Relaxed structures from a DFT study of CHCHCC adsorbed on Al-terminated Al3Ti(110)

They can include metastable forms and reference structures, such as a clean host or a free molecule. Learned potentials proposed many of the starting structures, and made any amorphous part.

A slab (Al66C4H2Ti18), relaxed in rev-vdW-DF2 with the first 48 atoms held:
90
Lattice="10.842 0 0 -2.7105 12.9145 0 0 0 25" pbc="T T F"
Al 1.355 2.152 6
Al 4.066 2.152 6
Al 6.776 2.152 6
Al 9.487 2.152 6
Al -1.355 6.457 6
Al 1.355 6.457 6
Al 4.066 6.457 6
Al 6.776 6.457 6
Al -1.355 10.762 6
Al 1.355 10.762 6
Al 4.066 10.762 6
Al 6.776 10.762 6
Al 0 0 7.355
Ti 2.711 0 7.355
Al 5.421 0 7.355
Ti 8.132 0 7.355
Ti 0 4.305 7.355
Al 2.71 4.305 7.355
Ti 5.421 4.305 7.355
Al 8.132 4.305 7.355
Al 0 8.61 7.355
Ti 2.711 8.61 7.355
Al 5.421 8.61 7.355
Ti 8.131 8.61 7.355
Al 1.355 2.152 8.71
Al 4.066 2.152 8.71
Al 6.776 2.152 8.71
Al 9.487 2.152 8.71
Al -1.355 6.457 8.71
Al 1.355 6.457 8.71
Al 4.066 6.457 8.71
Al 6.776 6.457 8.71
Al -1.355 10.762 8.71
Al 1.355 10.762 8.71
Al 4.066 10.762 8.71
Al 6.776 10.762 8.71
Ti 0 0 10.066
Al 2.711 0 10.066
Ti 5.421 0 10.066
Al 8.132 0 10.066
Al 0 4.305 10.066
Ti 2.71 4.305 10.066
Al 5.421 4.305 10.066
Ti 8.132 4.305 10.066
Ti 0 8.61 10.066
Al 2.711 8.61 10.066
Ti 5.421 8.61 10.066
Al 8.131 8.61 10.066
Al 1.367 2.163 11.437
Al 4.065 2.173 11.426
Al 6.783 2.156 11.401
Al 9.496 2.151 11.406
Al 1.36 6.456 11.401
Al 4.062 6.457 11.408
Al 6.772 6.458 11.404
Al 9.482 6.458 11.401
Al 1.333 10.748 11.441
Al 4.056 10.767 11.412
Al 6.781 10.77 11.405
Al -1.344 10.738 11.454
Ti 8.136 -0.001 12.755
Ti 0.004 4.32 12.8
Ti 5.43 4.315 12.777
Al -0.021 8.552 12.844
Ti 2.707 8.613 12.788
Ti 8.104 8.599 12.76
Ti 2.707 0.035 12.865
Al 5.483 0.046 12.858
Al 2.713 4.336 12.911
Al 8.089 12.897 12.907
Al 8.136 4.318 12.973
Al 5.406 8.599 12.971
Al 9.465 2.134 14.057
Al 6.83 2.15 14.055
Al 1.355 6.476 14.069
Al 4.062 6.473 14.066
Al 6.771 6.465 14.057
Al 9.47 6.472 14.066
Al 4.046 10.769 14.063
Al 6.731 10.754 14.057
Al 1.269 2.286 14.157
Al 4.203 2.355 14.16
Al -1.41 10.636 14.175
Al 1.334 10.789 14.151
C 2.77 1.173 14.787
C 0.118 12.738 15.003
C -0.096 10.462 15.695
C 0.222 11.793 16.049
H 0.012 9.655 16.426
H 0.531 12.105 17.058

A slab (Al66C4H2Ti18), relaxed in rev-vdW-DF2 with the first 48 atoms held:
90
Lattice="10.842 0 0 -2.7105 12.9145 0 0 0 25" pbc="T T F"
Al 1.355 2.152 6
Al 4.066 2.152 6
Al 6.776 2.152 6
Al 9.487 2.152 6
Al -1.355 6.457 6
Al 1.355 6.457 6
Al 4.066 6.457 6
Al 6.776 6.457 6
Al -1.355 10.762 6
Al 1.355 10.762 6
Al 4.066 10.762 6
Al 6.776 10.762 6
Al 0 0 7.355
Ti 2.711 0 7.355
Al 5.421 0 7.355
Ti 8.132 0 7.355
Ti 0 4.305 7.355
Al 2.71 4.305 7.355
Ti 5.421 4.305 7.355
Al 8.132 4.305 7.355
Al 0 8.61 7.355
Ti 2.711 8.61 7.355
Al 5.421 8.61 7.355
Ti 8.131 8.61 7.355
Al 1.355 2.152 8.71
Al 4.066 2.152 8.71
Al 6.776 2.152 8.71
Al 9.487 2.152 8.71
Al -1.355 6.457 8.71
Al 1.355 6.457 8.71
Al 4.066 6.457 8.71
Al 6.776 6.457 8.71
Al -1.355 10.762 8.71
Al 1.355 10.762 8.71
Al 4.066 10.762 8.71
Al 6.776 10.762 8.71
Ti 0 0 10.066
Al 2.711 0 10.066
Ti 5.421 0 10.066
Al 8.132 0 10.066
Al 0 4.305 10.066
Ti 2.71 4.305 10.066
Al 5.421 4.305 10.066
Ti 8.132 4.305 10.066
Ti 0 8.61 10.066
Al 2.711 8.61 10.066
Ti 5.421 8.61 10.066
Al 8.131 8.61 10.066
Al 1.36 2.147 11.406
Al 4.067 2.154 11.41
Al 6.771 2.156 11.399
Al 9.495 2.151 11.401
Al 6.799 6.446 11.442
Al 1.353 6.465 11.403
Al 4.077 6.463 11.413
Al -1.367 10.769 11.434
Al 1.347 10.759 11.404
Al 4.061 10.768 11.402
Al 6.778 10.786 11.428
Al 9.476 6.432 11.452
Ti 8.124 0.028 12.787
Al 8.15 4.249 12.842
Ti 0.03 4.291 12.764
Ti 5.425 4.313 12.784
Ti 2.708 8.609 12.755
Ti -0.001 12.911 12.79
Al 0.003 0.03 12.912
Al 0.045 8.595 12.907
Ti 8.134 8.645 12.864
Al 5.362 8.654 12.857
Al 5.414 0.016 12.973
Al 2.73 4.292 12.973
Al 1.368 2.162 14.063
Al 4.073 2.16 14.066
Al 6.773 2.17 14.062
Al 9.503 2.177 14.07
Al 1.402 6.449 14.054
Al 4.086 6.464 14.066
Al 1.381 10.746 14.056
Al 4.014 10.761 14.055
Al -1.298 6.335 14.171
Al 6.8 6.484 14.154
Al -1.269 10.896 14.158
Al 6.638 10.964 14.158
C 8.073 9.784 14.788
C 8.017 8.435 15.003
C 8.235 6.159 15.694
C 7.922 7.491 16.051
H 8.132 5.351 16.425
H 7.626 7.804 17.063

A slab (Al66C4H2Ti18), relaxed in rev-vdW-DF2 with the first 48 atoms held:
90
Lattice="10.842 0 0 -2.7105 12.9145 0 0 0 25" pbc="T T F"
Al 1.355 2.152 6
Al 4.066 2.152 6
Al 6.776 2.152 6
Al 9.487 2.152 6
Al -1.355 6.457 6
Al 1.355 6.457 6
Al 4.066 6.457 6
Al 6.776 6.457 6
Al -1.355 10.762 6
Al 1.355 10.762 6
Al 4.066 10.762 6
Al 6.776 10.762 6
Al 0 0 7.355
Ti 2.711 0 7.355
Al 5.421 0 7.355
Ti 8.132 0 7.355
Ti 0 4.305 7.355
Al 2.71 4.305 7.355
Ti 5.421 4.305 7.355
Al 8.132 4.305 7.355
Al 0 8.61 7.355
Ti 2.711 8.61 7.355
Al 5.421 8.61 7.355
Ti 8.131 8.61 7.355
Al 1.355 2.152 8.71
Al 4.066 2.152 8.71
Al 6.776 2.152 8.71
Al 9.487 2.152 8.71
Al -1.355 6.457 8.71
Al 1.355 6.457 8.71
Al 4.066 6.457 8.71
Al 6.776 6.457 8.71
Al -1.355 10.762 8.71
Al 1.355 10.762 8.71
Al 4.066 10.762 8.71
Al 6.776 10.762 8.71
Ti 0 0 10.066
Al 2.711 0 10.066
Ti 5.421 0 10.066
Al 8.132 0 10.066
Al 0 4.305 10.066
Ti 2.71 4.305 10.066
Al 5.421 4.305 10.066
Ti 8.132 4.305 10.066
Ti 0 8.61 10.066
Al 2.711 8.61 10.066
Ti 5.421 8.61 10.066
Al 8.131 8.61 10.066
Al 1.353 2.158 11.408
Al 4.07 2.164 11.405
Al 6.782 2.171 11.415
Al 1.365 6.449 11.414
Al -1.339 6.458 11.413
Al 4.079 6.467 11.412
Al 6.792 6.455 11.409
Al 6.75 10.714 11.417
Al -1.351 10.751 11.415
Al 1.362 10.752 11.414
Al 4.065 10.755 11.403
Al 9.465 2.185 11.453
Ti 5.382 12.901 12.656
Ti 2.746 0.007 12.759
Ti 0.004 4.25 12.819
Ti 5.425 4.326 12.786
Ti 2.747 8.63 12.808
Ti 8.157 8.638 12.829
Al -2.597 12.855 12.833
Al 5.404 0.051 12.888
Al 8.136 4.289 12.929
Al 2.716 4.324 12.964
Al 0.039 8.598 12.978
Al 5.443 8.658 12.965
Al 1.414 2.157 14.062
Al 4.064 2.162 14.058
Al 6.713 2.216 14.103
Al -1.336 6.427 14.071
Al 1.37 6.453 14.073
Al 4.083 6.465 14.066
Al 6.785 6.491 14.065
Al -1.213 10.768 14.077
Al 1.432 10.801 14.062
Al 4.147 10.858 14.059
C 6.791 12.858 14.141
Al 6.937 10.715 14.283
Al 9.543 2.028 14.418
C 5.675 12.251 14.883
C 7.991 1.643 15.703
C 7.735 0.251 15.787
H 7.613 2.25 16.539
H 4.312 12.772 16.526

A slab (Al66C4H2Ti18), relaxed in rev-vdW-DF2 with the first 48 atoms held:
90
Lattice="10.842 0 0 -2.7105 12.9145 0 0 0 25" pbc="T T F"
Al 1.355 2.152 6
Al 4.066 2.152 6
Al 6.776 2.152 6
Al 9.487 2.152 6
Al -1.355 6.457 6
Al 1.355 6.457 6
Al 4.066 6.457 6
Al 6.776 6.457 6
Al -1.355 10.762 6
Al 1.355 10.762 6
Al 4.066 10.762 6
Al 6.776 10.762 6
Al 0 0 7.355
Ti 2.711 0 7.355
Al 5.421 0 7.355
Ti 8.132 0 7.355
Ti 0 4.305 7.355
Al 2.71 4.305 7.355
Ti 5.421 4.305 7.355
Al 8.132 4.305 7.355
Al 0 8.61 7.355
Ti 2.711 8.61 7.355
Al 5.421 8.61 7.355
Ti 8.131 8.61 7.355
Al 1.355 2.152 8.71
Al 4.066 2.152 8.71
Al 6.776 2.152 8.71
Al 9.487 2.152 8.71
Al -1.355 6.457 8.71
Al 1.355 6.457 8.71
Al 4.066 6.457 8.71
Al 6.776 6.457 8.71
Al -1.355 10.762 8.71
Al 1.355 10.762 8.71
Al 4.066 10.762 8.71
Al 6.776 10.762 8.71
Ti 0 0 10.066
Al 2.711 0 10.066
Ti 5.421 0 10.066
Al 8.132 0 10.066
Al 0 4.305 10.066
Ti 2.71 4.305 10.066
Al 5.421 4.305 10.066
Ti 8.132 4.305 10.066
Ti 0 8.61 10.066
Al 2.711 8.61 10.066
Ti 5.421 8.61 10.066
Al 8.131 8.61 10.066
Al 4.062 2.135 11.414
Al 1.331 2.187 11.424
Al 6.759 2.16 11.396
Al 9.456 2.173 11.388
Al 1.352 6.455 11.407
Al 4.069 6.46 11.416
Al 6.771 6.456 11.409
Al 9.472 6.458 11.398
Al 1.363 10.736 11.392
Al -1.368 10.769 11.432
Al 4.076 10.764 11.406
Al 6.788 10.769 11.454
Ti 8.105 0.025 12.741
Ti 8.138 8.573 12.744
Al 10.79 0.081 12.833
Ti -0.041 4.314 12.768
Ti 5.388 4.276 12.799
Ti 2.734 8.585 12.782
Ti -0.028 12.907 12.819
Al 8.087 4.316 12.949
Al 2.706 4.375 12.881
Al 0.018 8.53 12.946
Al 2.713 12.87 12.874
Al 5.454 8.619 13.038
Al 6.75 2.122 14.041
Al 9.395 2.148 14.037
Al 4.05 2.156 14.11
Al 1.352 6.448 14.081
Al 6.759 6.447 14.066
Al 4.068 6.452 14.078
Al 9.465 6.45 14.059
Al -1.233 10.665 14.116
Al 1.43 10.663 14.052
Al 4.079 10.76 14.059
Al 6.753 10.895 14.136
Al 1.172 2.612 14.294
C 1.448 0.193 14.607
C 2.481 1.163 14.613
C 8.162 11.261 15.545
C -1.833 12.378 15.699
H 7.998 10.686 16.466
H -1.455 12.638 16.7

A slab (Al66C4H2Ti18), relaxed in rev-vdW-DF2 with the first 48 atoms held:
90
Lattice="10.842 0 0 -2.7105 12.9145 0 0 0 25" pbc="T T F"
Al 1.355 2.152 6
Al 4.066 2.152 6
Al 6.776 2.152 6
Al 9.487 2.152 6
Al -1.355 6.457 6
Al 1.355 6.457 6
Al 4.066 6.457 6
Al 6.776 6.457 6
Al -1.355 10.762 6
Al 1.355 10.762 6
Al 4.066 10.762 6
Al 6.776 10.762 6
Al 0 0 7.355
Ti 2.711 0 7.355
Al 5.421 0 7.355
Ti 8.132 0 7.355
Ti 0 4.305 7.355
Al 2.71 4.305 7.355
Ti 5.421 4.305 7.355
Al 8.132 4.305 7.355
Al 0 8.61 7.355
Ti 2.711 8.61 7.355
Al 5.421 8.61 7.355
Ti 8.131 8.61 7.355
Al 1.355 2.152 8.71
Al 4.066 2.152 8.71
Al 6.776 2.152 8.71
Al 9.487 2.152 8.71
Al -1.355 6.457 8.71
Al 1.355 6.457 8.71
Al 4.066 6.457 8.71
Al 6.776 6.457 8.71
Al -1.355 10.762 8.71
Al 1.355 10.762 8.71
Al 4.066 10.762 8.71
Al 6.776 10.762 8.71
Ti 0 0 10.066
Al 2.711 0 10.066
Ti 5.421 0 10.066
Al 8.132 0 10.066
Al 0 4.305 10.066
Ti 2.71 4.305 10.066
Al 5.421 4.305 10.066
Ti 8.132 4.305 10.066
Ti 0 8.61 10.066
Al 2.711 8.61 10.066
Ti 5.421 8.61 10.066
Al 8.131 8.61 10.066
Al 6.772 2.146 11.409
Al 1.356 2.161 11.414
Al 4.067 2.159 11.412
Al 9.479 2.158 11.413
Al 4.05 6.421 11.436
Al 9.477 6.445 11.393
Al 1.339 6.458 11.406
Al -1.358 10.777 11.419
Al 1.354 10.761 11.412
Al 4.065 10.76 11.439
Al 6.772 10.801 11.419
Al 6.769 6.419 11.458
Al 5.267 8.547 12.646
Ti 2.633 8.61 12.715
Ti 2.734 0.02 12.78
Ti -0.001 4.305 12.782
Ti 5.415 4.289 12.753
Ti 8.059 8.636 12.788
Ti 5.432 12.907 12.781
Al 5.448 0.005 13.015
Al 0.026 0.057 12.96
Al 2.728 4.335 13.024
Al 8.114 4.332 13.034
Al -0.034 8.648 12.971
Al -1.312 6.429 14.038
Al 1.347 6.498 14.048
Al 9.495 2.147 14.071
Al 1.368 2.168 14.072
Al 4.077 2.17 14.062
Al 6.791 2.161 14.067
C 6.652 8.794 14.134
Al 4.118 10.61 14.147
Al 1.391 10.748 14.065
Al -1.3 10.849 14.083
Al 4.015 6.574 14.163
Al 6.848 10.898 14.292
Al 6.817 6.616 14.355
C 5.812 9.323 15.173
C 5.392 6.999 15.754
C 5.268 8.394 16.073
H 5.097 6.288 16.54
H 4.688 8.724 16.943
